Relaxed crystal structures

Ge4Se3S (P-1), relaxed in r2SCAN+rVV10:
{"group": "P-1", "cell": {"a": 5.877, "b": 5.877, "c": 11.481, "alpha": 101.78, "beta": 102.24, "gamma": 100.62}, "sites": [["Ge", "2i", 0.1279, 0.2457, 0.1247], ["Ge", "2i", 0.2415, 0.6162, 0.6207], ["Ge", "2i", 0.244, 0.8698, 0.3799], ["Ge", "2i", 0.3624, 0.255, 0.8678], ["Se", "2i", 0.2074, 0.6968, 0.1511], ["Se", "2i", 0.2975, 0.8065, 0.8499], ["Se", "2i", 0.3034, 0.2988, 0.3547], ["S", "2i", 0.1889, 0.2113, 0.6501]]}
